Relaxed structures from a DFT study of interstitial H near the interface of SiO2 on Si(001) under 1.5% biaxial compression

They can include metastable forms and reference structures, such as a clean host or a free molecule. Learned potentials proposed many of the starting structures, and made any amorphous part.

A periodic cell (H7O69Si133, charge +1), relaxed in r2SCAN:
209
Lattice="10.7253 0 0 0 10.7253 0 0.5164 0.1638 30.357" pbc="T T T"
O 2.786 8.065 0.133
O 8.199 2.665 0.224
Si 4.373 4.032 0.62
Si 1.64 6.983 0.604
Si 3.897 9.182 0.616
Si 1.285 1.299 0.721
Si 7.156 1.519 0.785
Si 9.311 3.728 0.813
Si 7.34 7.253 0.778
Si 9.008 8.955 0.778
Si 2.789 5.308 1.844
Si 2.813 0.048 1.971
Si 8.22 5.435 1.986
Si 0.112 8.081 1.992
Si 5.5 8.087 1.964
Si 5.611 2.722 2.078
Si 8.192 10.677 2.139
Si 0.043 2.584 2.196
Si 4.163 6.648 3.281
Si 4.179 1.365 3.364
Si 1.483 4.023 3.35
Si 6.905 4.097 3.43
Si 9.586 6.689 3.413
Si 1.46 9.431 3.367
Si 6.744 9.414 3.452
Si 9.498 1.249 3.564
Si 2.826 2.696 4.74
Si 2.825 8.026 4.671
Si 8.168 8.04 4.74
Si 5.458 0.039 4.819
Si 8.18 2.696 4.816
Si 0.178 5.349 4.784
Si 5.489 5.384 4.759
Si 0.167 10.68 4.861
Si 4.163 4.031 6.134
Si 1.514 6.716 6.125
Si 6.839 6.715 6.143
Si 4.121 9.365 6.124
Si 1.499 1.353 6.156
Si 6.823 1.369 6.178
Si 9.553 4.013 6.164
Si 9.501 9.349 6.169
Si 0.152 2.67 7.543
Si 5.489 2.705 7.536
Si 2.836 5.375 7.518
Si 8.186 5.356 7.507
Si 0.143 8.019 7.513
Si 5.488 8.057 7.511
Si 2.809 10.713 7.52
Si 8.178 10.731 7.526
Si 4.148 1.347 8.879
Si 9.52 1.335 8.921
Si 1.5 4.018 8.892
Si 6.854 4.027 8.907
Si 4.17 6.712 8.914
Si 9.537 6.678 8.886
Si 1.46 9.376 8.896
Si 6.82 9.402 8.895
Si 8.174 8.026 10.22
Si 2.837 2.683 10.275
Si 8.178 2.682 10.301
Si 10.875 5.334 10.26
Si 5.522 5.367 10.282
Si 2.809 8.054 10.281
Si 10.86 10.709 10.287
Si 5.478 10.762 10.26
Si 1.499 1.334 11.64
Si 1.491 6.658 11.639
Si 6.873 6.706 11.649
Si 9.483 9.348 11.613
Si 4.14 9.438 11.639
Si 6.786 1.368 11.671
Si 4.191 4.019 11.659
Si 9.549 4.017 11.666
Si 5.513 8.095 12.947
Si 10.901 2.662 13.014
Si 2.875 5.359 13.035
Si 8.212 5.362 13.045
Si 10.796 7.953 12.954
Si 8.101 10.672 12.958
Si 5.487 2.721 13.121
Si 2.818 10.757 13.072
Si 9.458 1.287 14.246
Si 1.409 9.291 14.255
Si 1.556 3.982 14.395
Si 4.236 6.785 14.352
Si 6.792 9.37 14.418
Si 4.142 1.376 14.526
Si 6.88 4.087 14.48
Si 9.526 6.68 14.474
Si 10.739 10.575 15.562
Si 8.244 2.634 15.718
Si 2.775 8.056 15.66
Si 10.944 5.314 15.755
Si 5.707 5.661 15.8
Si 8.16 8.061 15.813
Si 5.5 10.733 15.846
Si 3.018 2.904 15.933
O 1.099 0.839 16.298
Si 9.964 3.596 16.962
Si 4.186 4.544 17.032
Si 1.785 6.473 17.049
Si 7.147 1.125 17.122
Si 3.916 9.498 17.066
Si 9.29 9.597 17.104
Si 0.826 1.968 17.427
Si 6.838 6.991 17.439
O 2.342 2.56 17.458
O 3.008 5.538 17.608
O 8.22 10.723 17.652
H 3.032 10.407 17.847
O 4.959 3.963 18.349
H 9.589 3.963 18.337
O 1.129 7.13 18.39
O 6.62 1.895 18.477
Si 5.275 8.362 18.528
O 9.851 8.862 18.468
O 11.006 1.192 18.747
Si 6.225 3.333 19.1
O 7.495 4.34 19.148
O 9.477 6.292 19.161
Si 10.508 7.547 19.153
Si 7.899 5.911 19.324
O 5.883 9.603 19.489
O 4.64 7.373 19.724
Si 10.712 1.194 20.323
O 5.75 3.1 20.62
O 9.127 1.097 20.718
O 10.937 7.944 20.665
O 0.582 2.557 20.92
O 7.603 6.256 20.909
Si 5.57 10.33 20.862
O 0.701 10.591 20.933
O 4.535 0.809 20.999
O 3.157 2.988 21.267
Si 4.403 7.402 21.293
Si 4.615 2.379 21.486
Si 10.805 9.25 21.598
O 2.907 7.093 21.738
O 4.613 9.105 21.704
O 6.89 10.644 21.675
O 1.409 4.865 21.817
Si 8.473 0.183 21.89
Si 1.669 3.253 21.869
O 9.221 9.479 21.879
O 5.457 6.662 22.215
H 3.956 9.47 22.318
Si 6.962 6.043 22.38
Si 2.22 5.947 22.685
O 6.89 4.493 22.841
O 5.119 2.492 23.018
O 0.876 9.037 22.979
O 8.642 0.878 23.322
O 1.485 2.61 23.334
O 3.426 5.162 23.412
O 7.669 6.889 23.557
Si 6.137 3.46 23.849
O 1.33 6.631 23.826
H 1.896 3.009 24.11
Si 0.689 8.055 24.252
O 9.873 7.803 24.559
O 7.152 2.529 24.671
Si 7.986 1.149 24.773
O 5.311 4.324 24.934
Si 8.474 7.133 24.949
Si 3.861 5.022 24.965
O 7.021 10.626 25.178
O 1.425 8.713 25.496
O 2.721 4.06 25.594
O 8.661 5.72 25.722
O 3.937 6.471 25.652
O 9.194 1.337 25.816
O 7.755 8.188 25.937
O 5.26 8.742 26.026
Si 6.734 9.408 26.221
H 2.867 10.58 26.362
O 0.74 2.601 26.467
Si 4.406 7.56 26.763
Si 2.108 9.402 26.792
Si 2.016 3.47 26.932
Si 9.97 2.176 26.955
O 9.165 3.552 27.233
Si 8.845 5.14 27.232
O 3.109 8.272 27.406
O 3.075 2.509 27.67
O 5.183 4.112 27.715
O 6.869 9.997 27.721
O 0.974 9.834 27.845
O 1.645 4.711 27.884
O 10.062 5.962 27.937
O 5.272 6.776 27.879
O 5.369 1.414 28.014
O 7.483 5.363 28.054
O 10.104 1.202 28.237
Si 4.528 2.753 28.331
Si 5.921 5.391 28.414
Si 6.098 0.197 28.809
Si 0.581 5.453 28.853
Si 10.802 10.63 28.927
O 1.354 6.644 29.609
O 9.724 9.601 29.555
O 5.017 10.013 29.596
H 7.585 7.189 29.698
O 7.136 0.864 29.834
O 4.412 3.017 29.921
O 10.726 4.375 29.895
O 5.712 5.272 30.02
H 2.311 2.451 30.124
O 0.966 0.366 30.185

A periodic cell (H7O69Si133, charge -1), relaxed in r2SCAN:
209
Lattice="10.7253 0 0 0 10.7253 0 0.5164 0.1638 30.357" pbc="T T T"
O 8.2 2.674 0.235
O 2.794 8.069 0.16
Si 4.376 4.033 0.604
Si 1.647 6.985 0.616
Si 3.902 9.191 0.631
Si 1.289 1.291 0.714
Si 7.157 1.522 0.781
Si 9.319 3.732 0.816
Si 7.347 7.262 0.773
Si 9.017 8.965 0.766
Si 2.795 5.303 1.845
Si 2.811 0.051 1.984
Si 8.22 5.44 1.983
Si 0.111 8.085 1.994
Si 5.507 8.088 1.968
Si 5.609 2.726 2.073
Si 8.194 10.679 2.137
Si 0.046 2.576 2.194
Si 1.484 4.019 3.348
Si 4.167 6.646 3.281
Si 4.181 1.369 3.367
Si 6.903 4.099 3.426
Si 9.585 6.691 3.412
Si 1.457 9.433 3.373
Si 6.748 9.416 3.453
Si 9.5 1.247 3.565
Si 2.824 2.695 4.743
Si 2.824 8.023 4.669
Si 8.168 8.039 4.743
Si 5.458 0.038 4.818
Si 8.178 2.696 4.812
Si 0.176 5.346 4.779
Si 5.489 5.383 4.761
Si 0.163 10.678 4.868
Si 4.16 4.03 6.136
Si 1.511 6.712 6.121
Si 6.836 6.713 6.146
Si 4.118 9.363 6.122
Si 1.495 1.352 6.16
Si 6.821 1.369 6.176
Si 9.55 4.011 6.162
Si 9.498 9.347 6.174
Si 0.144 2.669 7.545
Si 5.486 2.701 7.535
Si 2.83 5.372 7.518
Si 8.182 5.351 7.507
Si 0.14 8.013 7.512
Si 5.481 8.054 7.513
Si 2.804 10.707 7.52
Si 8.171 10.729 7.528
Si 4.143 1.341 8.877
Si 9.511 1.333 8.923
Si 1.493 4.017 8.893
Si 6.848 4.023 8.908
Si 4.162 6.708 8.915
Si 9.533 6.673 8.885
Si 1.455 9.369 8.896
Si 6.811 9.4 8.895
Si 8.165 8.02 10.214
Si 2.828 2.675 10.269
Si 8.165 2.676 10.307
Si 10.868 5.332 10.265
Si 5.513 5.36 10.281
Si 2.801 8.047 10.286
Si 10.85 10.701 10.282
Si 5.47 10.758 10.264
Si 1.49 1.324 11.631
Si 1.48 6.657 11.648
Si 6.865 6.701 11.644
Si 9.466 9.346 11.609
Si 4.132 9.432 11.643
Si 6.771 1.365 11.683
Si 4.181 4.006 11.655
Si 9.539 4.012 11.667
Si 5.512 8.09 12.945
Si 10.889 2.645 13.005
Si 2.867 5.343 13.031
Si 8.196 5.355 13.044
Si 10.776 7.958 12.955
Si 8.086 10.662 12.963
Si 5.465 2.714 13.135
Si 2.806 10.754 13.071
Si 9.447 1.277 14.245
Si 4.24 6.763 14.335
Si 1.39 9.298 14.254
Si 1.548 3.955 14.383
Si 6.782 9.363 14.431
Si 4.121 1.359 14.545
Si 6.864 4.083 14.485
Si 9.503 6.683 14.47
Si 2.766 8.036 15.609
Si 10.722 10.576 15.584
Si 8.222 2.616 15.71
Si 10.919 5.286 15.711
Si 5.708 5.667 15.809
Si 8.138 8.047 15.831
Si 5.467 10.704 15.863
Si 2.979 2.88 15.96
O 1.046 0.862 16.33
Si 9.932 3.6 16.95
Si 4.178 4.53 17.02
Si 1.764 6.45 16.982
Si 7.114 1.118 17.137
Si 3.878 9.441 17.056
Si 9.273 9.589 17.119
Si 0.767 1.966 17.498
O 2.29 2.568 17.472
O 2.985 5.526 17.548
Si 6.812 7.006 17.472
O 8.198 10.719 17.623
H 2.95 10.377 17.744
O 4.962 3.982 18.322
H 9.517 4.047 18.283
O 1.084 7.116 18.279
O 6.61 1.946 18.438
O 9.853 8.857 18.452
Si 5.23 8.383 18.591
O 10.892 1.23 18.788
Si 6.208 3.351 19.127
O 7.478 4.366 19.156
O 9.479 6.323 19.194
Si 10.54 7.559 19.156
Si 7.902 5.929 19.364
O 5.757 9.734 19.356
O 4.683 7.373 19.77
Si 10.64 1.203 20.423
O 5.681 3.135 20.611
O 0.42 7.976 20.584
Si 5.497 10.366 20.849
O 4.396 0.835 20.912
O 9.148 1.013 20.911
O 0.556 2.625 20.877
O 7.601 6.271 20.927
O 0.819 10.646 20.898
O 6.856 0.323 21.284
O 3.128 3.049 21.294
Si 4.494 7.599 21.38
Si 4.558 2.349 21.462
Si 10.886 9.297 21.507
O 9.299 9.378 21.613
O 1.43 4.971 21.722
O 4.849 9.139 21.711
Si 1.627 3.343 21.823
O 2.978 7.197 21.762
Si 8.28 10.632 22.047
O 5.447 6.638 22.254
Si 6.935 6.041 22.392
Si 2.252 6.035 22.615
O 6.889 4.476 22.813
H 7.518 9.638 22.927
O 5.093 2.475 22.995
O 0.847 9.092 22.956
O 1.37 2.782 23.319
O 8.709 0.859 23.362
O 3.389 5.178 23.391
O 7.697 6.826 23.579
Si 6.128 3.434 23.8
O 1.329 6.67 23.776
H 1.874 3.139 24.055
Si 0.689 8.093 24.195
O 9.89 7.825 24.587
O 7.148 2.537 24.658
Si 8.005 1.162 24.751
O 5.301 4.312 24.896
Si 3.87 5.038 24.912
Si 8.488 7.156 24.937
O 7.011 10.707 25.296
O 1.424 8.731 25.469
O 2.738 4.097 25.607
O 3.967 6.472 25.64
O 8.692 5.757 25.76
O 9.173 1.386 25.862
O 7.751 8.197 25.938
O 5.261 8.764 26.063
Si 6.742 9.424 26.223
H 2.877 10.588 26.373
O 0.749 2.626 26.484
Si 4.405 7.566 26.744
Si 2.109 9.4 26.755
Si 2.03 3.494 26.917
Si 9.976 2.208 26.965
O 9.2 3.593 27.302
Si 8.858 5.175 27.252
O 3.096 8.263 27.393
O 3.083 2.529 27.673
O 5.221 4.102 27.722
O 0.984 9.831 27.838
O 6.87 9.945 27.772
O 1.655 4.719 27.902
O 5.249 6.777 27.89
O 5.374 1.405 28.024
O 10.061 5.996 27.997
O 7.494 5.394 28.084
O 10.139 1.234 28.262
Si 4.542 2.752 28.316
Si 5.925 5.405 28.405
Si 6.105 0.185 28.807
Si 0.593 5.46 28.861
Si 10.822 10.639 28.908
O 1.368 6.649 29.629
O 9.735 9.618 29.555
O 5.011 10.039 29.629
H 7.583 7.196 29.698
O 7.137 0.864 29.843
O 4.419 3.015 29.916
O 10.759 4.386 29.928
O 5.709 5.282 30.021
H 2.323 2.446 30.126
O 0.988 0.344 30.189

A periodic cell (H7O69Si133, charge -1), relaxed in r2SCAN:
209
Lattice="10.7253 0 0 0 10.7253 0 0.5164 0.1638 30.357" pbc="T T T"
O 8.167 2.63 0.237
O 2.748 8.02 0.167
Si 4.367 3.958 0.566
Si 1.607 6.916 0.586
Si 1.229 1.28 0.698
Si 8.986 8.929 0.745
Si 3.829 9.157 0.657
Si 7.126 1.481 0.788
Si 9.28 3.698 0.809
Si 7.306 7.228 0.754
Si 2.782 5.25 1.813
Si 2.73 0.015 1.99
Si 8.177 5.409 1.974
Si 0.076 8.031 1.971
Si 5.471 8.06 1.959
Si 5.577 2.68 2.078
Si 8.175 10.639 2.133
Si 10.732 2.554 2.2
Si 1.463 3.993 3.337
Si 4.135 6.608 3.265
Si 4.133 1.331 3.358
Si 6.866 4.068 3.422
Si 9.547 6.657 3.404
Si 1.403 9.385 3.374
Si 6.72 9.385 3.446
Si 9.468 1.217 3.566
Si 2.798 2.671 4.74
Si 2.796 7.991 4.661
Si 8.142 8.014 4.74
Si 8.149 2.672 4.81
Si 0.156 5.324 4.77
Si 5.46 5.359 4.758
Si 5.428 10.737 4.809
Si 0.13 10.648 4.87
Si 4.135 4.008 6.136
Si 1.487 6.69 6.121
Si 6.812 6.691 6.142
Si 4.094 9.337 6.115
Si 1.472 1.327 6.154
Si 6.792 1.347 6.173
Si 9.53 3.989 6.155
Si 9.468 9.324 6.179
Si 0.13 2.652 7.541
Si 5.469 2.688 7.537
Si 8.169 5.337 7.503
Si 2.812 5.357 7.52
Si 5.465 8.039 7.511
Si 10.848 8.001 7.514
Si 2.79 10.693 7.516
Si 8.149 10.716 7.53
Si 4.128 1.329 8.877
Si 9.498 1.321 8.922
Si 1.478 4.001 8.895
Si 6.837 4.015 8.907
Si 4.149 6.697 8.916
Si 9.518 6.661 8.887
Si 1.442 9.362 8.897
Si 6.794 9.388 8.899
Si 8.157 8.015 10.22
Si 2.825 2.672 10.275
Si 8.166 2.677 10.304
Si 10.861 5.325 10.266
Si 5.51 5.359 10.286
Si 2.796 8.047 10.286
Si 10.845 10.7 10.289
Si 5.46 10.754 10.267
Si 1.489 1.325 11.642
Si 1.478 6.655 11.645
Si 9.465 9.34 11.614
Si 6.77 1.37 11.673
Si 4.18 4.01 11.663
Si 9.535 4.014 11.677
Si 6.86 6.702 11.658
Si 4.129 9.428 11.651
Si 10.9 2.663 13.016
Si 2.874 5.362 13.037
Si 10.78 7.951 12.96
Si 5.51 8.093 12.965
Si 8.081 10.669 12.954
Si 5.487 2.73 13.133
Si 8.202 5.366 13.06
Si 2.812 10.756 13.079
Si 9.445 1.287 14.227
Si 1.404 9.284 14.255
Si 1.557 3.99 14.398
Si 4.243 6.771 14.369
Si 6.788 9.379 14.438
Si 4.149 1.375 14.53
Si 6.872 4.106 14.509
Si 9.514 6.689 14.495
Si 10.741 10.596 15.547
Si 8.249 2.634 15.708
Si 2.774 8.049 15.651
Si 10.939 5.313 15.763
Si 8.16 8.084 15.841
Si 3.049 2.928 15.924
Si 5.729 5.702 15.855
Si 5.487 10.73 15.872
O 1.1 0.915 16.201
Si 9.963 3.594 16.973
Si 7.147 1.145 17.134
Si 4.21 4.557 17.071
Si 1.783 6.477 17.055
Si 3.885 9.488 17.072
Si 9.312 9.63 17.114
Si 0.851 1.976 17.407
O 2.364 2.572 17.429
Si 6.82 7.083 17.501
O 2.998 5.532 17.6
O 8.233 10.75 17.638
H 2.948 10.43 17.74
H 9.561 3.978 18.333
O 6.668 1.983 18.441
O 4.966 3.98 18.385
O 1.133 7.149 18.378
O 9.89 8.898 18.453
Si 5.229 8.455 18.631
O 0.353 1.138 18.689
Si 6.26 3.383 19.141
O 7.504 4.43 19.133
O 9.491 6.356 19.18
Si 10.541 7.598 19.184
Si 7.909 5.991 19.379
O 5.744 9.803 19.42
O 4.679 7.436 19.801
Si 10.823 1.268 20.29
O 9.251 1.255 20.66
O 0.752 2.671 20.711
O 5.852 3.123 20.656
O 11.014 8.031 20.66
O 7.633 6.332 20.949
Si 5.548 10.364 20.947
O 0.789 10.676 20.944
O 4.545 0.893 21.088
O 3.273 3.147 21.206
O 6.99 0.12 21.403
Si 4.502 7.617 21.419
Si 4.679 2.447 21.538
Si 10.823 9.353 21.587
Si 1.764 3.399 21.732
O 1.487 5.01 21.658
O 9.23 9.582 21.692
Si 8.523 0.323 21.8
O 2.978 7.255 21.802
O 4.889 9.143 21.788
O 5.458 6.636 22.259
Si 6.973 6.1 22.43
Si 2.232 6.074 22.622
O 6.976 4.553 22.869
O 0.755 9.138 23.031
O 5.098 2.693 23.071
O 8.754 0.927 23.249
O 1.473 2.752 23.178
O 3.339 5.217 23.426
O 7.705 6.943 23.604
O 1.224 6.684 23.716
H 6.493 0.775 23.803
Si 6.195 3.564 23.914
H 1.907 3.083 23.97
Si 0.647 8.096 24.254
Si 7.742 1.092 24.586
O 9.863 7.851 24.708
O 7.21 2.704 24.786
O 5.334 4.509 24.93
Si 3.829 5.061 24.95
Si 8.496 7.076 25.017
O 1.481 8.672 25.489
O 7.389 10.422 25.496
O 9.112 1.408 25.627
O 2.76 4.015 25.596
O 8.758 5.607 25.67
O 3.804 6.488 25.693
O 5.311 8.673 26.079
O 7.73 7.913 26.165
O 0.73 2.532 26.398
Si 6.823 9.248 26.369
H 2.838 10.597 26.382
Si 9.905 2.105 26.782
Si 4.39 7.538 26.775
Si 2.119 9.387 26.785
Si 1.994 3.394 26.878
Si 8.854 5.059 27.192
O 9.214 3.499 27.281
O 3.138 8.305 27.455
O 3.046 2.44 27.662
O 5.186 4.01 27.693
O 1.605 4.617 27.867
O 5.206 6.682 27.892
O 0.974 9.76 27.86
O 6.804 9.764 27.927
O 5.357 1.314 27.993
O 7.468 5.309 27.987
O 10.025 5.915 27.964
O 10.046 1.114 28.09
Si 4.514 2.659 28.288
Si 5.913 5.308 28.357
Si 0.56 5.382 28.825
Si 10.758 10.614 28.847
Si 6.052 10.842 28.843
O 9.702 9.585 29.541
O 1.353 6.571 29.589
H 7.546 7.134 29.682
O 4.905 10.062 29.683
O 7.078 0.823 29.869
O 4.415 2.925 29.894
O 10.732 4.342 29.931
O 5.731 5.178 29.983
O 0.89 0.415 30.122
H 2.321 2.46 30.173

A periodic cell (H7O69Si133, charge +1), relaxed in r2SCAN:
209
Lattice="10.7253 0 0 0 10.7253 0 0.5164 0.1638 30.357" pbc="T T T"
O 8.216 2.682 0.242
O 2.799 8.078 0.16
Si 4.395 4.048 0.633
Si 1.652 6.994 0.615
Si 3.903 9.203 0.633
Si 1.289 1.338 0.716
Si 7.17 1.543 0.807
Si 9.331 3.744 0.824
Si 7.358 7.28 0.778
Si 9.026 8.985 0.78
Si 2.804 5.321 1.853
Si 2.809 0.073 1.973
Si 8.238 5.46 1.985
Si 0.125 8.102 1.996
Si 5.516 8.107 1.97
Si 5.63 2.746 2.099
Si 0.054 2.6 2.215
Si 8.209 10.696 2.154
Si 4.181 6.665 3.283
Si 4.188 1.385 3.368
Si 1.498 4.041 3.36
Si 6.929 4.121 3.436
Si 9.601 6.711 3.418
Si 1.473 9.451 3.372
Si 6.759 9.432 3.46
Si 9.513 1.265 3.579
Si 2.843 2.716 4.749
Si 2.842 8.046 4.669
Si 8.184 8.059 4.748
Si 5.471 0.058 4.822
Si 8.198 2.718 4.823
Si 0.196 5.372 4.789
Si 5.51 5.404 4.761
Si 0.185 10.696 4.87
Si 4.186 4.053 6.137
Si 1.536 6.739 6.127
Si 6.855 6.729 6.148
Si 4.135 9.381 6.124
Si 1.516 1.371 6.161
Si 6.84 1.389 6.18
Si 9.572 4.032 6.167
Si 9.52 9.368 6.175
Si 0.168 2.689 7.545
Si 5.51 2.725 7.538
Si 2.865 5.404 7.518
Si 8.206 5.372 7.509
Si 0.163 8.04 7.516
Si 5.499 8.068 7.509
Si 2.826 10.73 7.521
Si 8.197 10.753 7.528
Si 4.169 1.361 8.873
Si 9.538 1.356 8.929
Si 1.528 4.042 8.875
Si 6.874 4.045 8.91
Si 4.189 6.737 8.936
Si 9.559 6.695 8.883
Si 1.477 9.398 8.901
Si 6.836 9.409 8.878
Si 0.187 5.356 10.246
Si 8.189 8.041 10.207
Si 5.496 10.759 10.24
Si 2.858 2.709 10.256
Si 8.194 2.702 10.308
Si 5.554 5.386 10.295
Si 2.82 8.085 10.3
Si 10.882 10.731 10.295
Si 1.532 1.369 11.631
Si 6.798 1.353 11.647
Si 9.594 4.042 11.646
Si 9.488 9.365 11.601
Si 4.208 4.03 11.651
Si 1.496 6.685 11.652
Si 6.913 6.726 11.661
Si 4.16 9.47 11.654
Si 5.536 8.114 12.948
Si 10.924 2.681 13.004
Si 2.902 5.383 13.026
Si 8.292 5.39 13.04
Si 10.777 7.976 12.962
Si 8.113 10.679 12.954
Si 2.856 0.1 13.084
Si 5.486 2.685 13.083
Si 9.491 1.289 14.221
Si 1.406 9.357 14.196
Si 6.961 3.999 14.348
Si 1.567 4.023 14.379
Si 4.277 6.782 14.35
Si 6.792 9.4 14.425
Si 9.541 6.726 14.548
Si 4.162 1.427 14.604
Si 5.839 5.537 15.644
Si 2.808 8.168 15.57
Si 10.749 10.597 15.56
Si 8.293 2.635 15.688
Si 0.307 5.353 15.798
Si 8.073 8.073 15.876
Si 5.546 10.75 15.899
Si 2.965 2.993 15.989
O 1.044 0.917 16.317
Si 9.948 3.667 16.963
Si 4.34 4.551 16.985
Si 1.877 6.633 17.048
Si 3.836 9.636 17.044
Si 7.208 1.156 17.141
Si 9.293 9.593 17.107
Si 6.804 6.78 17.419
Si 0.772 2.026 17.471
O 2.277 2.661 17.491
O 3.475 5.997 17.643
H 2.94 10.665 17.606
O 8.277 10.755 17.678
O 5.039 4.017 18.346
H 9.481 4.051 18.3
O 4.124 8.615 18.322
O 1.191 7.09 18.445
Si 4.697 7.12 18.397
O 9.941 8.847 18.412
O 6.672 1.953 18.452
O 10.982 1.251 18.783
Si 6.238 3.316 19.192
O 9.483 6.326 19.185
Si 10.547 7.559 19.19
O 7.503 4.326 19.344
Si 7.916 5.904 19.416
O 4.721 6.642 19.93
Si 10.678 1.28 20.37
O 5.661 2.977 20.634
O 9.089 1.192 20.706
O 10.951 8.018 20.677
O 0.549 2.661 20.926
O 7.608 6.361 20.951
O 0.659 10.675 20.968
O 4.79 8.962 21.156
O 3.122 3.088 21.314
O 6.828 10.647 21.337
O 4.365 0.799 21.434
Si 4.501 7.398 21.364
Si 4.532 2.394 21.623
Si 10.757 9.328 21.615
Si 8.344 0.216 21.78
O 1.396 4.976 21.834
O 2.974 7.16 21.812
O 9.159 9.54 21.802
Si 1.63 3.36 21.894
Si 5.331 10.304 21.877
O 5.524 6.764 22.435
Si 7.022 6.145 22.461
Si 2.24 6.036 22.716
O 6.981 4.577 22.881
O 0.757 9.116 23.021
O 5.091 2.69 23.111
O 8.41 0.884 23.242
H 5.332 10.126 23.331
O 1.399 2.725 23.357
O 3.399 5.195 23.464
O 7.865 6.966 23.565
O 1.33 6.717 23.849
Si 6.178 3.594 23.904
H 1.879 3.067 24.119
Si 0.735 8.148 24.307
O 7.144 2.607 24.727
Si 7.949 1.203 24.753
O 9.97 7.889 24.813
O 5.387 4.512 24.976
Si 3.882 5.09 24.999
Si 8.547 7.195 25.019
O 7.026 10.698 25.278
O 1.589 8.846 25.456
O 2.811 4.054 25.644
O 9.251 1.4 25.688
O 3.881 6.529 25.71
O 8.672 5.757 25.76
O 7.741 8.22 25.969
O 5.259 8.789 26.085
Si 6.737 9.444 26.268
O 0.776 2.621 26.465
H 2.942 10.675 26.521
Si 4.404 7.601 26.805
Si 2.169 9.471 26.829
Si 9.988 2.193 26.887
Si 2.049 3.482 26.95
O 9.183 3.56 27.213
Si 8.853 5.144 27.25
O 3.127 8.322 27.48
O 3.072 2.516 27.736
O 5.178 4.124 27.742
O 0.964 9.838 27.836
O 6.889 9.996 27.785
O 1.657 4.73 27.888
O 5.287 6.793 27.898
O 5.389 1.43 28.031
O 10.058 5.962 27.984
O 7.492 5.348 28.083
O 10.069 1.193 28.159
Si 4.54 2.76 28.357
Si 5.927 5.404 28.424
Si 6.107 0.216 28.837
Si 0.597 5.457 28.866
Si 10.798 10.665 28.892
O 1.365 6.651 29.629
O 9.736 9.645 29.568
O 5.012 10.047 29.624
H 7.601 7.208 29.7
O 7.134 0.883 29.874
O 10.769 4.372 29.92
O 4.454 3.013 29.954
O 5.72 5.294 30.037
O 0.967 0.458 30.13
H 2.347 2.528 30.182
